Relaxed structures: Ce(001) on ZrO2-ended BaZrO3(001) (cubic perovskite structure)

The metal film is strained to fit the substrate, and the learned potential PET-MAD placed it. DFT then relaxed the substrate's upper half and the film's two nearest planes, with the rest of the film rigid.

The interface (10 Ba, 32 Ce, 30 O and 10 Zr atoms), relaxed in r2SCAN+rVV10:
82
Lattice="4.1933 8.3866 0 -8.3866 4.1933 0 0 0 26.6871" pbc="T T F"
O -2.095 2.1 5.5
O -6.288 6.293 5.5
O -2.095 6.293 5.5
O 2.098 6.293 5.5
O -2.095 10.487 5.5
Ba -4.195 4.19 5.616
Ba -0.001 4.19 5.616
Ba -4.195 8.383 5.616
Ba -0.001 8.383 5.616
Ba 4.192 8.383 5.616
O -4.193 2.097 7.541
Zr -2.097 2.097 7.541
O 0 2.097 7.541
O -6.29 4.193 7.541
O -2.097 4.193 7.541
O 2.097 4.193 7.541
Zr -6.29 6.29 7.541
O -4.193 6.29 7.541
Zr -2.097 6.29 7.541
O 0 6.29 7.541
Zr 2.097 6.29 7.541
O -2.097 8.387 7.541
O 2.097 8.387 7.541
O -4.193 10.483 7.541
Zr -2.097 10.483 7.541
Ba -4.216 4.199 9.645
O -2.097 2.156 9.725
Ba 0.033 4.21 9.662
O -6.315 6.212 9.691
O -2.159 6.304 9.68
O 2.107 6.331 9.666
Ba -4.21 8.434 9.651
Ba 0.047 8.377 9.682
Ba 4.163 8.353 9.676
O -2.016 10.453 9.722
O -0.056 6.072 11.594
O -6.093 8.362 11.615
Zr -2.129 6.338 11.738
O -4.177 10.583 11.749
O 0.001 2.077 11.834
Zr -2.062 2.158 11.817
O -6.269 4.168 11.827
O -4.229 6.216 11.834
Zr -6.337 6.291 11.757
Zr 2.005 6.307 11.816
O -2.272 8.386 11.813
O 2.021 8.424 11.752
Zr -2.054 10.435 11.808
O -4.168 2.157 11.966
O -2.243 4.245 11.997
Ce -4.247 4.301 13.539
Ce -4.531 8.379 13.509
Ce -4.119 12.289 13.506
Ce -0.315 5.078 13.993
Ce 0.803 8.777 14.065
Ce 0.032 2.214 14.632
Ce -2.001 8.344 14.614
Ce 1.983 6.333 14.881
Ce -5.633 5.041 15.74
Ce -2.103 3.211 16.343
Ce -1.072 10.619 16.319
Ce -4.032 9.698 16.365
Ce -3.289 6.253 16.459
Ce 1.332 3.844 16.633
Ce 3.386 8.553 16.637
Ce 0.093 7.326 16.941
Ce 0.095 2.163 18.786
Ce -4.098 4.26 18.786
Ce -0.953 5.308 18.786
Ce 2.192 6.357 18.786
Ce -5.146 7.405 18.786
Ce -2.001 8.453 18.786
Ce 1.144 9.502 18.786
Ce -3.05 11.598 18.786
Ce -2.001 3.212 21.096
Ce 1.144 4.26 21.096
Ce -6.195 5.308 21.096
Ce -3.05 6.357 21.096
Ce 0.095 7.405 21.096
Ce 3.24 8.453 21.096
Ce -4.098 9.502 21.096
Ce -0.953 10.55 21.096

The strained film alone (32 Ce atoms), relaxed in r2SCAN+rVV10:
32
Lattice="4.1933 8.3866 0 -8.3866 4.1933 0 0 0 26.6871" pbc="T T F"
Ce -0.05 1.851 14.142
Ce -3.945 4.574 14.142
Ce -1.264 5.471 14.133
Ce -4.832 7.253 14.141
Ce -2.168 8.125 14.133
Ce 1.454 9.328 14.138
Ce -3.348 11.765 14.14
Ce 2.342 6.663 14.152
Ce 1.143 4.256 16.321
Ce -0.96 10.547 16.33
Ce -1.994 3.214 16.496
Ce -6.192 5.302 16.497
Ce 0.097 7.407 16.492
Ce -4.087 9.514 16.482
Ce -3.055 6.346 16.713
Ce 3.228 8.454 16.704
Ce 0.095 2.163 18.786
Ce -4.098 4.26 18.786
Ce -0.953 5.308 18.786
Ce 2.192 6.357 18.786
Ce -5.146 7.405 18.786
Ce -2.001 8.453 18.786
Ce 1.144 9.502 18.786
Ce -3.05 11.598 18.786
Ce -2.001 3.212 21.096
Ce 1.144 4.26 21.096
Ce -6.195 5.308 21.096
Ce -3.05 6.357 21.096
Ce 0.095 7.405 21.096
Ce 3.24 8.453 21.096
Ce -4.098 9.502 21.096
Ce -0.953 10.55 21.096

The substrate's slab alone (10 Ba, 30 O and 10 Zr atoms), relaxed in r2SCAN+rVV10:
50
Lattice="4.1933 8.3866 0 -8.3866 4.1933 0 0 0 26.6871" pbc="T T F"
O -2.095 2.1 5.5
O -6.288 6.293 5.5
O -2.095 6.293 5.5
O 2.098 6.293 5.5
O -2.095 10.487 5.5
Ba -4.195 4.19 5.616
Ba -0.001 4.19 5.616
Ba -4.195 8.383 5.616
Ba -0.001 8.383 5.616
Ba 4.192 8.383 5.616
O -4.193 2.097 7.541
Zr -2.097 2.097 7.541
O 0 2.097 7.541
O -6.29 4.193 7.541
O -2.097 4.193 7.541
O 2.097 4.193 7.541
Zr -6.29 6.29 7.541
O -4.193 6.29 7.541
Zr -2.097 6.29 7.541
O 0 6.29 7.541
Zr 2.097 6.29 7.541
O -2.097 8.387 7.541
O 2.097 8.387 7.541
O -4.193 10.483 7.541
Zr -2.097 10.483 7.541
O -2.098 2.096 9.697
O -6.291 6.289 9.697
O -2.098 6.289 9.697
O 2.096 6.289 9.697
O -2.098 10.482 9.697
Ba 0 -0.001 9.779
Ba -4.194 4.193 9.779
Ba 0 4.193 9.779
Ba -4.194 8.386 9.779
Ba 0 8.386 9.779
Zr -2.098 2.095 11.671
O -0.001 2.095 11.702
O -6.292 4.192 11.702
O -2.098 4.192 11.702
O 2.095 4.192 11.702
Zr -6.291 6.288 11.671
O -4.194 6.288 11.702
Zr -2.098 6.288 11.671
O -0.001 6.288 11.702
Zr 2.096 6.288 11.671
O -2.098 8.385 11.702
O 2.095 8.385 11.702
O -4.194 10.482 11.702
Zr -2.098 10.482 11.671
O -0.001 10.482 11.702

The strained film alone (32 Ce atoms), relaxed in r2SCAN+rVV10:
32
Lattice="4.1933 8.3866 0 -8.3866 4.1933 0 0 0 26.6871" pbc="T T F"
Ce -0.341 2.176 13.964
Ce -4.537 4.276 13.963
Ce -1.39 5.334 13.963
Ce 1.753 6.373 13.963
Ce -5.584 7.426 13.963
Ce -2.438 8.466 13.964
Ce 0.707 9.522 13.963
Ce -3.487 11.624 13.963
Ce -2.455 3.232 16.266
Ce 0.69 4.279 16.267
Ce -6.648 5.328 16.269
Ce -3.503 6.375 16.268
Ce -0.357 7.424 16.269
Ce 2.787 8.472 16.268
Ce -4.551 9.522 16.267
Ce -1.407 10.569 16.267
Ce -0.375 2.163 18.518
Ce -4.568 4.26 18.518
Ce -1.423 5.308 18.518
Ce 1.722 6.356 18.518
Ce -5.616 7.405 18.518
Ce -2.471 8.453 18.518
Ce 0.674 9.501 18.518
Ce -3.52 11.598 18.518
Ce -2.471 3.211 20.828
Ce 0.673 4.26 20.828
Ce -6.665 5.308 20.828
Ce -3.52 6.356 20.828
Ce -0.375 7.405 20.828
Ce 2.77 8.453 20.828
Ce -4.568 9.501 20.828
Ce -1.423 10.549 20.828
